Relaxed point defects in Fe3Co4Ge2 (P-3m1)

Each is one defect in a periodic cell, named by the atoms that it adds and removes. Nearby atoms may have rearranged, and its site needn't be the most stable one. Unless it was free, the lattice is the bulk crystal's, which may come from another functional.

Cu in place of one Fe atom (Co36CuFe26Ge18, net moment 128.3 μB), relaxed in r2SCAN:
81
Lattice="6.0278 -3.4802 -7.4646 0 6.9604 -7.4646 6.0278 3.4802 7.4646" pbc="T T T"
Co 6.028 3.447 -12.458
Fe 6.028 1.153 -10.726
Fe 3.999 4.629 -10.732
Fe 8.057 4.629 -10.732
Co 6.028 3.479 -9.96
Ge 6.028 -1.16 -9.114
Ge 4.021 2.317 -9.127
Ge 8.035 2.317 -9.127
Ge 2.007 5.804 -9.127
Ge 6.028 5.8 -9.107
Ge 10.048 5.804 -9.127
Co 6.028 1.162 -8.269
Co 4.02 4.641 -8.278
Co 8.036 4.641 -8.278
Fe 6.028 -3.476 -7.456
Fe 4.022 -0.002 -7.456
Fe 8.034 -0.002 -7.456
Fe 2.01 3.481 -7.463
Fe 6.028 3.478 -7.466
Fe 10.045 3.481 -7.463
Co 6.028 -1.16 -6.677
Co 4.019 2.322 -6.663
Co 8.037 2.322 -6.663
Co 2.011 5.799 -6.663
Co 6.028 5.8 -6.656
Co 10.045 5.799 -6.663
Ge 6.028 1.139 -5.805
Ge 4.019 4.64 -5.805
Ge 8.037 4.64 -5.805
Co 3.99 0.016 -4.994
Co 8.065 0.016 -4.994
Co 2.01 3.48 -4.98
Co 6.028 3.478 -4.985
Co 10.046 3.48 -4.98
Co 4.017 6.961 -4.985
Co 8.039 6.961 -4.985
Fe 4.019 2.322 -4.204
Fe 8.036 2.322 -4.204
Fe 2.011 5.8 -4.204
Fe 6.028 5.8 -4.201
Fe 10.044 5.8 -4.204
Cu 6.028 -1.16 -4.088
Fe 2.003 1.163 -3.261
Fe 6.028 1.183 -3.268
Fe 10.052 1.163 -3.261
Fe 4.02 4.641 -3.262
Fe 8.035 4.641 -3.262
Fe 6.028 8.118 -3.262
Co 4.017 0.001 -2.495
Co 8.038 0.001 -2.495
Co 2.01 3.48 -2.485
Co 6.028 3.481 -2.485
Co 10.046 3.48 -2.485
Co 4.019 6.96 -2.485
Co 8.037 6.96 -2.485
Ge 4.014 2.32 -1.662
Ge 8.041 2.32 -1.662
Ge 6.028 5.8 -1.659
Co 2.011 1.159 -0.804
Co 6.028 1.158 -0.813
Co 10.045 1.159 -0.804
Co 4.019 4.64 -0.805
Co 8.037 4.64 -0.805
Co 6.028 8.12 -0.805
Fe 4.017 0.001 -0.001
Fe 8.039 0.001 -0.001
Fe 6.028 3.479 0.002
Co 4.02 2.319 0.801
Co 8.035 2.319 0.801
Co 6.028 5.8 0.806
Ge 1.991 1.171 1.66
Ge 6.028 1.16 1.66
Ge 10.065 1.171 1.66
Ge 4.02 4.641 1.662
Ge 8.036 4.641 1.662
Ge 6.028 8.119 1.662
Co 6.028 3.48 2.485
Fe 4.02 2.319 3.261
Fe 8.036 2.319 3.261
Fe 6.028 5.8 3.266
Co 6.028 3.48 4.979

Cu in place of one Co atom (Co35CuFe27Ge18, net moment 129.5 μB), relaxed in r2SCAN:
81
Lattice="6.0278 -3.4802 -7.4646 0 6.9604 -7.4646 6.0278 3.4802 7.4646" pbc="T T T"
Cu 6.028 3.48 -12.436
Fe 6.028 1.173 -10.736
Fe 4.03 4.634 -10.736
Fe 8.026 4.634 -10.736
Co 6.028 3.48 -9.92
Ge 6.028 -1.155 -9.126
Ge 4.019 2.32 -9.132
Ge 8.037 2.32 -9.132
Ge 2.013 5.798 -9.126
Ge 6.028 5.8 -9.132
Ge 10.042 5.798 -9.126
Co 6.028 1.156 -8.268
Co 4.015 4.642 -8.268
Co 8.041 4.642 -8.268
Fe 6.028 3.48 -7.464
Co 6.028 -1.164 -6.654
Co 4.018 2.32 -6.661
Co 8.038 2.32 -6.661
Co 2.006 5.802 -6.654
Co 6.028 5.801 -6.661
Co 10.05 5.802 -6.654
Ge 6.028 1.163 -5.807
Ge 4.021 4.639 -5.807
Ge 8.034 4.639 -5.807
Co 4.012 0.001 -4.984
Co 8.044 0.001 -4.984
Co 2.007 3.474 -4.984
Co 6.028 3.48 -4.977
Co 10.049 3.474 -4.984
Co 4.023 6.966 -4.984
Co 8.033 6.966 -4.984
Fe 6.028 -1.101 -4.193
Fe 4.016 2.319 -4.201
Fe 8.039 2.319 -4.201
Fe 2.06 5.771 -4.193
Fe 6.028 5.803 -4.201
Fe 9.995 5.771 -4.193
Fe 2.01 1.16 -3.263
Fe 6.028 1.165 -3.259
Fe 10.046 1.16 -3.263
Fe 4.023 4.638 -3.259
Fe 8.033 4.638 -3.259
Fe 6.028 8.12 -3.263
Co 4.015 0.006 -2.479
Co 8.041 0.006 -2.479
Co 2.012 3.474 -2.479
Co 6.028 3.48 -2.477
Co 10.044 3.474 -2.479
Co 4.025 6.961 -2.479
Co 8.03 6.961 -2.479
Ge 4.02 2.321 -1.664
Ge 8.035 2.321 -1.664
Ge 6.028 5.798 -1.664
Co 2.011 1.161 -0.804
Co 6.028 1.161 -0.802
Co 10.045 1.161 -0.804
Co 4.019 4.64 -0.802
Co 8.037 4.64 -0.802
Co 6.028 8.119 -0.804
Fe 4.021 0.001 -0.002
Fe 8.035 0.001 -0.002
Fe 2.011 3.482 -0.002
Fe 6.028 3.48 -0.001
Fe 10.044 3.482 -0.002
Fe 4.018 6.958 -0.002
Fe 8.037 6.958 -0.002
Co 4.023 2.323 0.802
Co 8.033 2.323 0.802
Co 6.028 5.795 0.802
Ge 2.023 1.168 1.658
Ge 6.028 1.162 1.662
Ge 10.033 1.168 1.658
Ge 4.02 4.639 1.662
Ge 8.036 4.639 1.662
Ge 6.028 8.105 1.658
Co 6.028 3.48 2.479
Fe 4.018 2.32 3.266
Fe 8.037 2.32 3.266
Fe 6.028 5.801 3.266
Co 6.028 3.48 4.975
Fe 6.028 3.48 7.423

Cu in place of one Ge atom (Co36CuFe27Ge17, net moment 132.6 μB), relaxed in r2SCAN:
81
Lattice="6.0278 -3.4802 -7.4646 0 6.9604 -7.4646 6.0278 3.4802 7.4646" pbc="T T T"
Co 6.028 3.484 -12.442
Fe 6.028 1.161 -10.728
Fe 4.034 4.649 -10.694
Fe 8.022 4.649 -10.694
Co 6.028 3.459 -9.973
Ge 6.028 -1.16 -9.125
Ge 4.021 2.319 -9.122
Ge 8.034 2.319 -9.122
Ge 2.01 5.803 -9.122
Cu 6.028 5.8 -9.142
Ge 10.046 5.803 -9.122
Co 6.028 1.159 -8.266
Co 4.002 4.631 -8.263
Co 8.053 4.631 -8.263
Fe 6.028 -3.478 -7.464
Fe 4.02 -0.001 -7.464
Fe 8.035 -0.001 -7.464
Fe 2.011 3.481 -7.463
Fe 6.028 3.519 -7.5
Fe 10.044 3.481 -7.463
Fe 4.052 6.941 -7.5
Fe 8.004 6.941 -7.5
Co 6.028 -1.16 -6.659
Co 4.022 2.319 -6.658
Co 8.033 2.319 -6.658
Co 2.01 5.804 -6.658
Co 10.046 5.804 -6.658
Co 6.028 5.8 -6.645
Ge 6.028 1.166 -5.802
Ge 4.02 4.641 -5.803
Ge 8.036 4.641 -5.803
Co 4.022 -0.002 -4.977
Co 8.033 -0.002 -4.977
Co 2.009 3.48 -4.974
Co 6.028 3.476 -4.974
Co 10.047 3.48 -4.974
Co 4.015 6.962 -4.974
Co 8.04 6.962 -4.974
Fe 6.028 -1.16 -4.198
Fe 4.022 2.319 -4.204
Fe 8.033 2.319 -4.204
Fe 2.01 5.804 -4.204
Fe 6.028 5.8 -4.21
Fe 10.045 5.804 -4.204
Fe 2.01 1.159 -3.263
Fe 10.045 1.159 -3.263
Fe 4.018 4.64 -3.26
Fe 8.038 4.64 -3.26
Fe 6.028 8.121 -3.26
Fe 6.028 1.143 -3.229
Co 4.001 0.01 -2.509
Co 8.055 0.01 -2.509
Co 2.009 3.48 -2.489
Co 6.028 3.482 -2.491
Co 10.047 3.48 -2.489
Co 4.02 6.959 -2.491
Co 8.036 6.959 -2.491
Ge 4.016 2.318 -1.657
Ge 8.04 2.318 -1.657
Ge 6.028 5.8 -1.66
Co 2.008 1.161 -0.802
Co 6.028 1.179 -0.798
Co 10.047 1.161 -0.802
Co 4.018 4.64 -0.805
Co 8.037 4.64 -0.805
Co 6.028 8.121 -0.805
Fe 6.028 3.478 0.002
Co 4.016 2.318 0.807
Co 8.04 2.318 0.807
Co 6.028 5.8 0.81
Ge 2.014 1.157 1.663
Ge 6.028 1.158 1.661
Ge 10.042 1.157 1.663
Ge 4.015 4.638 1.659
Ge 8.041 4.638 1.659
Ge 6.028 8.125 1.659
Co 6.028 3.481 2.491
Fe 4.016 2.317 3.26
Fe 8.04 2.317 3.26
Fe 6.028 5.8 3.257
Co 6.028 3.48 4.976

Sn in place of one Fe atom (Co36Fe26Ge18Sn, net moment 126.8 μB), relaxed in r2SCAN:
81
Lattice="6.0278 -3.4802 -7.4646 0 6.9604 -7.4646 6.0278 3.4802 7.4646" pbc="T T T"
Co 6.03 3.429 -12.507
Fe 6.031 1.166 -10.739
Fe 3.916 4.581 -10.721
Fe 8.146 4.581 -10.721
Co 6.031 3.508 -9.939
Ge 6.031 -1.158 -9.141
Ge 4.021 2.318 -9.134
Ge 8.041 2.318 -9.135
Ge 2.009 5.803 -9.134
Ge 10.053 5.803 -9.135
Ge 6.031 5.802 -8.876
Co 6.031 1.173 -8.289
Co 4.008 4.634 -8.257
Co 8.054 4.634 -8.257
Fe 6.031 3.48 -7.454
Fe 4.02 6.963 -7.454
Fe 8.042 6.963 -7.454
Co 6.031 -1.158 -6.71
Co 4.012 2.326 -6.672
Co 8.05 2.326 -6.673
Co 2.011 5.791 -6.672
Co 10.05 5.791 -6.673
Co 6.031 5.802 -6.552
Ge 6.031 1.216 -5.855
Ge 4.009 4.635 -5.788
Ge 8.053 4.635 -5.788
Co 3.976 0.028 -5.043
Co 8.086 0.028 -5.043
Co 2.005 3.478 -4.987
Co 6.031 3.501 -4.976
Co 10.057 3.478 -4.987
Co 4.038 6.953 -4.976
Co 8.024 6.953 -4.976
Fe 4.017 2.332 -4.203
Fe 8.045 2.332 -4.203
Fe 2.019 5.793 -4.203
Fe 10.043 5.793 -4.203
Sn 6.031 -1.158 -4.114
Fe 6.031 5.802 -4.146
Fe 2.016 1.16 -3.275
Fe 10.046 1.16 -3.275
Fe 6.031 1.284 -3.257
Fe 4.019 4.641 -3.259
Fe 8.043 4.641 -3.259
Fe 6.031 8.125 -3.259
Co 4.044 -0.012 -2.475
Co 8.017 -0.012 -2.474
Co 2.012 3.481 -2.487
Co 6.031 3.507 -2.464
Co 10.05 3.481 -2.487
Co 4.044 6.95 -2.464
Co 8.018 6.95 -2.464
Ge 4.019 2.324 -1.67
Ge 8.043 2.324 -1.67
Ge 6.031 5.802 -1.627
Co 2.022 1.156 -0.824
Co 6.031 1.178 -0.792
Co 10.04 1.156 -0.825
Co 4.019 4.64 -0.803
Co 8.043 4.64 -0.803
Co 6.031 8.125 -0.803
Fe 2.012 3.482 -0.016
Fe 6.031 3.49 0.007
Fe 10.05 3.482 -0.016
Fe 4.029 6.958 0.007
Fe 8.033 6.958 0.006
Co 4.031 2.328 0.792
Co 8.031 2.328 0.792
Co 6.031 5.802 0.814
Ge 2.059 1.135 1.609
Ge 10.002 1.135 1.609
Ge 6.031 1.176 1.676
Ge 4.035 4.65 1.656
Ge 8.027 4.65 1.656
Ge 6.031 8.106 1.656
Co 6.031 3.49 2.478
Fe 4.033 2.321 3.262
Fe 8.029 2.321 3.261
Fe 6.031 5.802 3.272
Co 6.031 3.483 4.978
Fe 6.031 3.482 7.448

Sn in place of one Co atom (Co35Fe27Ge18Sn, net moment 127.6 μB), relaxed in r2SCAN:
81
Lattice="6.0278 -3.4802 -7.4646 0 6.9604 -7.4646 6.0278 3.4802 7.4646" pbc="T T T"
Sn 6.028 3.48 -12.304
Fe 6.028 1.13 -10.745
Fe 3.993 4.655 -10.745
Fe 8.063 4.655 -10.745
Co 6.028 3.48 -9.799
Ge 6.028 -1.157 -9.122
Ge 4.014 2.317 -9.115
Ge 8.042 2.317 -9.115
Ge 2.012 5.799 -9.122
Ge 6.028 5.806 -9.115
Ge 10.044 5.799 -9.122
Co 6.028 1.158 -8.26
Co 4.016 4.641 -8.26
Co 8.039 4.641 -8.26
Fe 4.019 0.012 -7.475
Fe 8.037 0.012 -7.475
Fe 2.02 3.475 -7.475
Fe 10.036 3.475 -7.475
Fe 4.028 6.954 -7.475
Fe 8.027 6.954 -7.475
Fe 6.028 3.48 -7.418
Co 4.015 2.318 -6.655
Co 8.041 2.318 -6.655
Co 6.028 5.805 -6.655
Co 6.028 -1.179 -6.637
Co 1.993 5.81 -6.637
Co 10.063 5.81 -6.637
Ge 6.028 1.162 -5.8
Ge 4.02 4.639 -5.8
Ge 8.035 4.639 -5.8
Co 4.004 0.017 -4.99
Co 8.051 0.017 -4.99
Co 2.017 3.459 -4.99
Co 6.028 3.48 -4.973
Co 10.038 3.459 -4.99
Co 4.041 6.964 -4.99
Co 8.015 6.964 -4.99
Fe 4.017 2.319 -4.201
Fe 8.038 2.319 -4.201
Fe 6.028 5.802 -4.201
Fe 6.028 -1.03 -4.139
Fe 2.122 5.735 -4.139
Fe 9.934 5.735 -4.139
Fe 2.008 1.159 -3.276
Fe 6.028 1.19 -3.255
Fe 10.048 1.159 -3.276
Fe 4.044 4.625 -3.255
Fe 8.011 4.625 -3.255
Fe 6.028 8.122 -3.276
Co 4.015 0.01 -2.476
Co 8.041 0.01 -2.476
Co 2.016 3.472 -2.476
Co 6.028 3.48 -2.466
Co 10.04 3.472 -2.476
Co 4.029 6.959 -2.476
Co 8.026 6.959 -2.476
Ge 4.021 2.321 -1.677
Ge 8.035 2.321 -1.677
Ge 6.028 5.798 -1.677
Co 2.017 1.164 -0.824
Co 6.028 1.157 -0.807
Co 10.039 1.164 -0.824
Co 4.016 4.642 -0.807
Co 8.04 4.642 -0.807
Co 6.028 8.112 -0.824
Fe 6.028 3.48 -0.034
Co 4.075 2.353 0.769
Co 7.981 2.353 0.769
Co 6.028 5.735 0.769
Ge 2.171 1.253 1.581
Ge 9.885 1.253 1.581
Ge 6.028 7.934 1.581
Ge 6.028 1.165 1.66
Ge 4.023 4.638 1.66
Ge 8.033 4.638 1.66
Co 6.028 3.48 2.455
Fe 4.03 2.327 3.269
Fe 8.026 2.327 3.269
Fe 6.028 5.787 3.269
Co 6.028 3.48 4.964
Fe 6.028 3.48 7.414

Sn in place of one Ge atom (Co36Fe27Ge17Sn, net moment 131.2 μB), relaxed in r2SCAN:
81
Lattice="6.0278 -3.4802 -7.4646 0 6.9604 -7.4646 6.0278 3.4802 7.4646" pbc="T T T"
Co 6.028 3.472 -12.462
Fe 6.028 1.138 -10.74
Fe 4.006 4.633 -10.74
Fe 8.05 4.633 -10.74
Co 6.028 3.405 -9.976
Ge 6.028 -1.16 -9.139
Ge 4.011 2.311 -9.126
Ge 8.044 2.311 -9.126
Ge 1.998 5.799 -9.126
Sn 6.028 5.8 -9.131
Ge 10.058 5.799 -9.126
Co 6.028 1.157 -8.273
Co 3.958 4.606 -8.241
Co 8.097 4.606 -8.241
Fe 6.028 3.467 -7.453
Co 6.028 -1.16 -6.686
Co 4.016 2.317 -6.659
Co 8.04 2.317 -6.659
Co 2.006 5.8 -6.659
Co 10.05 5.8 -6.659
Co 6.028 5.8 -6.584
Ge 6.028 1.161 -5.809
Ge 4.012 4.636 -5.788
Ge 8.044 4.636 -5.788
Co 4.011 0.004 -4.997
Co 8.045 0.004 -4.997
Co 2.007 3.479 -4.98
Co 6.028 3.479 -4.974
Co 10.049 3.479 -4.98
Co 4.018 6.961 -4.974
Co 8.038 6.961 -4.974
Fe 6.028 -1.16 -4.269
Fe 4.015 2.322 -4.201
Fe 8.041 2.322 -4.201
Fe 2.009 5.796 -4.201
Fe 6.028 5.8 -4.175
Fe 10.047 5.796 -4.201
Fe 1.991 1.171 -3.275
Fe 6.028 1.175 -3.275
Fe 10.065 1.171 -3.275
Fe 4.017 4.639 -3.259
Fe 8.039 4.639 -3.259
Fe 6.028 8.122 -3.259
Co 3.954 0.037 -2.511
Co 8.102 0.037 -2.511
Co 2.008 3.48 -2.485
Co 6.028 3.485 -2.478
Co 10.047 3.48 -2.485
Co 4.023 6.958 -2.478
Co 8.033 6.958 -2.478
Ge 4.014 2.331 -1.661
Ge 8.042 2.331 -1.661
Ge 6.028 5.8 -1.653
Co 2.007 1.162 -0.808
Co 6.028 1.23 -0.777
Co 10.049 1.162 -0.808
Co 4.02 4.641 -0.801
Co 8.036 4.641 -0.801
Co 6.028 8.119 -0.801
Fe 4.007 0.007 0.011
Fe 8.049 0.007 0.011
Fe 2.01 3.481 -0.007
Fe 6.028 3.499 0.01
Fe 10.045 3.481 -0.007
Fe 4.035 6.951 0.01
Fe 8.021 6.951 0.01
Co 4.017 2.324 0.805
Co 8.038 2.324 0.805
Co 6.028 5.8 0.811
Ge 2.01 1.159 1.656
Ge 6.028 1.168 1.676
Ge 10.045 1.159 1.656
Ge 4.02 4.641 1.66
Ge 8.036 4.641 1.66
Ge 6.028 8.119 1.66
Co 6.028 3.483 2.484
Fe 4.022 2.322 3.263
Fe 8.034 2.322 3.263
Fe 6.028 5.8 3.257
Co 6.028 3.481 4.979
Fe 6.028 3.479 7.458

Mn in place of one Fe atom (Co36Fe26Ge18Mn, net moment 131.7 μB), relaxed in r2SCAN:
81
Lattice="6.0278 -3.4802 -7.4646 0 6.9604 -7.4646 6.0278 3.4802 7.4646" pbc="T T T"
Co 6.031 3.482 -12.402
Fe 6.031 1.16 -10.725
Fe 4.02 4.643 -10.725
Fe 8.042 4.643 -10.725
Co 6.031 3.482 -9.939
Ge 6.031 -1.177 -9.111
Ge 4.02 2.321 -9.124
Ge 8.041 2.321 -9.124
Ge 1.996 5.811 -9.11
Ge 6.031 5.803 -9.123
Ge 10.065 5.811 -9.11
Co 6.031 1.162 -8.268
Co 4.022 4.642 -8.268
Co 8.04 4.642 -8.269
Fe 4.021 0.003 -7.463
Fe 2.013 3.481 -7.463
Fe 6.031 3.482 -7.463
Co 4.022 2.322 -6.659
Co 8.04 2.322 -6.659
Co 6.031 5.802 -6.659
Co 6.031 -1.123 -6.645
Co 2.043 5.784 -6.645
Co 10.019 5.785 -6.645
Ge 6.031 1.167 -5.799
Ge 4.026 4.64 -5.799
Ge 8.036 4.64 -5.799
Co 4.021 0 -4.977
Co 8.041 0 -4.977
Co 2.01 3.482 -4.977
Co 6.031 3.482 -4.979
Co 10.052 3.482 -4.977
Co 4.02 6.964 -4.977
Co 8.042 6.964 -4.977
Fe 6.031 -1.157 -4.198
Fe 4.022 2.322 -4.203
Fe 8.04 2.322 -4.202
Fe 2.014 5.801 -4.198
Fe 6.031 5.802 -4.202
Fe 10.049 5.801 -4.197
Fe 2.014 1.163 -3.265
Fe 6.031 1.162 -3.26
Fe 10.048 1.162 -3.265
Fe 4.022 4.642 -3.26
Fe 8.04 4.642 -3.26
Fe 6.031 8.121 -3.265
Co 4.02 0 -2.486
Co 8.042 0 -2.486
Co 2.01 3.482 -2.486
Co 6.031 3.482 -2.484
Co 10.052 3.482 -2.486
Co 4.021 6.964 -2.486
Co 8.041 6.964 -2.486
Ge 4.026 2.324 -1.663
Ge 8.036 2.324 -1.663
Ge 6.031 5.797 -1.663
Co 2.043 1.179 -0.817
Co 6.031 1.162 -0.804
Co 10.019 1.179 -0.817
Co 4.022 4.642 -0.804
Co 8.04 4.642 -0.804
Co 6.031 8.087 -0.817
Mn 0.003 0.002 0.001
Fe 4.023 0.002 0.001
Fe 8.039 0.002 0.001
Fe 2.013 3.483 0.001
Fe 6.031 3.482 0
Fe 4.021 6.961 0.001
Co 4.022 2.322 0.806
Co 8.04 2.322 0.806
Co 6.031 5.802 0.806
Ge 1.997 1.153 1.648
Ge 10.065 1.152 1.648
Ge 6.031 8.14 1.648
Ge 6.031 1.161 1.661
Ge 4.021 4.643 1.661
Ge 8.041 4.642 1.661
Co 6.031 3.482 2.477
Fe 4.02 2.321 3.263
Fe 8.042 2.321 3.263
Fe 6.031 5.803 3.263
Co 6.031 3.482 4.94

Mn in place of one Co atom (Co35Fe27Ge18Mn, net moment 132.7 μB), relaxed in r2SCAN:
81
Lattice="6.0278 -3.4802 -7.4646 0 6.9604 -7.4646 6.0278 3.4802 7.4646" pbc="T T T"
Mn 6.03 3.482 -12.367
Fe 6.031 1.165 -10.735
Fe 4.025 4.64 -10.735
Fe 8.037 4.64 -10.735
Co 6.031 3.482 -9.918
Ge 6.031 -1.157 -9.127
Ge 4.023 2.323 -9.125
Ge 8.039 2.323 -9.125
Ge 2.013 5.801 -9.127
Ge 6.031 5.8 -9.125
Ge 10.049 5.801 -9.127
Co 6.031 1.161 -8.263
Co 4.021 4.643 -8.263
Co 8.041 4.643 -8.263
Fe 4.023 0.003 -7.466
Fe 2.014 3.483 -7.466
Fe 6.031 3.482 -7.453
Co 6.031 -1.158 -6.661
Co 4.019 2.32 -6.659
Co 8.043 2.32 -6.659
Co 2.012 5.802 -6.661
Co 6.031 5.805 -6.659
Co 10.049 5.802 -6.661
Ge 6.031 1.163 -5.801
Ge 4.022 4.642 -5.801
Ge 8.04 4.642 -5.801
Co 4.009 0.011 -4.98
Co 8.053 0.011 -4.979
Co 2.014 3.467 -4.98
Co 6.031 3.482 -4.979
Co 10.048 3.466 -4.98
Co 4.036 6.968 -4.979
Co 8.026 6.968 -4.98
Fe 6.031 -1.105 -4.187
Fe 4.021 2.322 -4.204
Fe 8.041 2.321 -4.204
Fe 2.058 5.775 -4.187
Fe 6.031 5.803 -4.204
Fe 10.004 5.775 -4.187
Fe 2.011 1.161 -3.263
Fe 6.031 1.169 -3.259
Fe 10.051 1.161 -3.263
Fe 4.028 4.638 -3.259
Fe 8.034 4.638 -3.259
Fe 6.031 8.124 -3.263
Co 4.022 0.004 -2.486
Co 8.04 0.004 -2.486
Co 2.015 3.481 -2.486
Co 6.031 3.482 -2.475
Co 10.047 3.481 -2.486
Co 4.023 6.961 -2.486
Co 8.038 6.96 -2.486
Ge 4.024 2.323 -1.662
Ge 8.038 2.323 -1.663
Ge 6.031 5.799 -1.663
Co 2.018 1.165 -0.813
Co 6.031 1.161 -0.805
Co 10.044 1.165 -0.813
Co 4.021 4.642 -0.805
Co 8.04 4.642 -0.805
Co 6.031 8.115 -0.813
Fe 4.022 0 -0.001
Fe 8.04 0 -0.001
Fe 2.011 3.483 -0.001
Fe 6.031 3.482 0.001
Fe 4.02 6.963 -0.001
Co 4.02 2.321 0.804
Co 8.042 2.321 0.803
Co 6.031 5.804 0.803
Ge 2.023 1.168 1.656
Ge 6.031 1.168 1.657
Ge 10.039 1.168 1.656
Ge 4.027 4.639 1.657
Ge 8.035 4.639 1.657
Ge 6.031 8.11 1.656
Co 6.031 3.482 2.483
Fe 4.022 2.322 3.263
Fe 8.04 2.322 3.263
Fe 6.031 5.801 3.263
Co 6.031 3.482 4.973
Fe 6.031 3.482 7.452

Mn in place of one Ge atom (Co36Fe27Ge17Mn, net moment 136.3 μB), relaxed in r2SCAN:
81
Lattice="6.0278 -3.4802 -7.4646 0 6.9604 -7.4646 6.0278 3.4802 7.4646" pbc="T T T"
Co 6.028 3.479 -12.442
Fe 6.028 1.153 -10.728
Fe 4.022 4.642 -10.719
Fe 8.034 4.642 -10.719
Co 6.028 3.478 -9.966
Ge 6.028 -1.16 -9.129
Ge 4.018 2.318 -9.125
Ge 8.037 2.318 -9.125
Ge 2.007 5.801 -9.125
Mn 6.028 5.8 -9.129
Ge 10.048 5.801 -9.125
Co 6.028 1.159 -8.271
Co 4.009 4.635 -8.268
Co 8.047 4.635 -8.268
Fe 4.019 0 -7.466
Fe 6.028 3.494 -7.474
Fe 4.03 6.954 -7.474
Fe 8.025 6.954 -7.474
Co 6.028 -1.16 -6.668
Co 4.019 2.318 -6.658
Co 8.037 2.318 -6.658
Co 2.008 5.802 -6.658
Co 10.048 5.802 -6.658
Co 6.028 5.8 -6.647
Ge 6.028 1.163 -5.808
Ge 4.018 4.64 -5.8
Ge 8.037 4.64 -5.8
Co 4.017 0.001 -4.977
Co 8.038 0.001 -4.977
Co 2.008 3.48 -4.977
Co 6.028 3.478 -4.973
Co 10.047 3.48 -4.977
Co 4.017 6.961 -4.973
Co 8.039 6.961 -4.973
Fe 6.028 -1.16 -4.217
Fe 4.017 2.322 -4.204
Fe 8.038 2.322 -4.204
Fe 2.01 5.798 -4.204
Fe 6.028 5.8 -4.195
Fe 10.045 5.798 -4.204
Fe 2.003 1.164 -3.264
Fe 6.028 1.157 -3.254
Fe 10.053 1.164 -3.264
Fe 4.019 4.64 -3.258
Fe 8.037 4.64 -3.258
Fe 6.028 8.12 -3.258
Co 4.016 0.001 -2.501
Co 8.039 0.001 -2.501
Co 2.01 3.481 -2.488
Co 6.028 3.482 -2.484
Co 10.046 3.481 -2.488
Co 4.02 6.96 -2.484
Co 8.036 6.96 -2.484
Ge 4.017 2.321 -1.661
Ge 8.039 2.321 -1.661
Ge 6.028 5.8 -1.657
Co 2.009 1.16 -0.807
Co 6.028 1.171 -0.803
Co 10.047 1.16 -0.807
Co 4.019 4.641 -0.801
Co 8.037 4.641 -0.801
Co 6.028 8.12 -0.801
Fe 0 0 -0.001
Fe 2.009 3.48 -0.001
Fe 6.028 3.484 0.004
Fe 4.021 6.959 0.004
Fe 8.034 6.959 0.004
Co 4.017 2.321 0.806
Co 8.039 2.321 0.806
Co 6.028 5.8 0.807
Ge 2.012 1.158 1.656
Ge 6.028 1.16 1.664
Ge 10.044 1.158 1.656
Ge 4.018 4.64 1.662
Ge 8.037 4.64 1.662
Ge 6.028 8.121 1.662
Co 6.028 3.481 2.487
Fe 4.021 2.32 3.261
Fe 8.035 2.32 3.261
Fe 6.028 5.8 3.261
Co 6.028 3.479 4.977

As in place of one Fe atom (AsCo36Fe26Ge18, net moment 126.6 μB), relaxed in r2SCAN:
81
Lattice="6.0278 -3.4802 -7.4646 0 6.9604 -7.4646 6.0278 3.4802 7.4646" pbc="T T T"
Co 6.031 3.513 -12.477
Fe 6.031 1.168 -10.738
Fe 3.999 4.629 -10.748
Fe 8.065 4.627 -10.749
Co 6.03 3.498 -9.922
Ge 6.031 -1.158 -9.12
Ge 4.018 2.319 -9.134
Ge 8.043 2.32 -9.134
Ge 2.009 5.8 -9.134
Ge 10.052 5.8 -9.134
Ge 6.03 5.801 -8.941
Co 6.031 1.17 -8.286
Co 4.015 4.638 -8.268
Co 8.046 4.638 -8.268
Fe 4.026 -0.001 -7.47
Fe 6.031 3.485 -7.454
Fe 4.025 6.961 -7.454
Fe 8.037 6.96 -7.454
Co 4.011 2.327 -6.671
Co 8.052 2.327 -6.671
Co 2.011 5.79 -6.671
Co 10.051 5.79 -6.671
Co 6.032 -1.158 -6.638
Co 6.031 5.802 -6.579
Ge 6.031 1.236 -5.866
Ge 4.011 4.636 -5.793
Ge 8.051 4.636 -5.793
Co 4.048 -0.014 -5.012
Co 8.016 -0.012 -5.015
Co 2.007 3.479 -4.987
Co 6.031 3.502 -4.975
Co 10.055 3.48 -4.987
Co 4.039 6.952 -4.975
Co 8.023 6.952 -4.975
As 6.032 -1.157 -4.211
Fe 4.026 2.318 -4.197
Fe 8.035 2.318 -4.197
Fe 2.011 5.808 -4.197
Fe 6.031 5.802 -4.153
Fe 10.05 5.809 -4.197
Fe 2.018 1.158 -3.274
Fe 6.03 1.191 -3.284
Fe 10.044 1.158 -3.274
Fe 4.016 4.639 -3.26
Fe 8.045 4.639 -3.261
Fe 6.031 8.128 -3.261
Co 4.035 -0.007 -2.457
Co 8.025 -0.007 -2.459
Co 2.009 3.48 -2.48
Co 6.031 3.483 -2.474
Co 10.053 3.48 -2.479
Co 4.022 6.962 -2.474
Co 8.04 6.962 -2.474
Ge 4.021 2.326 -1.67
Ge 8.04 2.325 -1.67
Ge 6.031 5.802 -1.639
Co 2.02 1.157 -0.821
Co 6.031 1.168 -0.803
Co 10.042 1.157 -0.822
Co 4.018 4.64 -0.797
Co 8.044 4.639 -0.797
Co 6.031 8.127 -0.797
Fe 0.003 0.007 -0.006
Fe 2.009 3.48 -0.006
Fe 6.031 3.49 0.002
Fe 4.029 6.958 0.002
Fe 8.033 6.958 0.002
Co 4.032 2.329 0.793
Co 8.03 2.329 0.794
Co 6.031 5.802 0.816
Ge 2.077 1.125 1.598
Ge 9.985 1.125 1.598
Ge 6.031 1.174 1.672
Ge 4.015 4.638 1.67
Ge 8.048 4.638 1.67
Ge 6.031 8.131 1.67
Co 6.032 3.488 2.478
Fe 4.016 2.319 3.267
Fe 8.046 2.319 3.268
Fe 6.03 5.802 3.273
Co 6.031 3.486 4.986
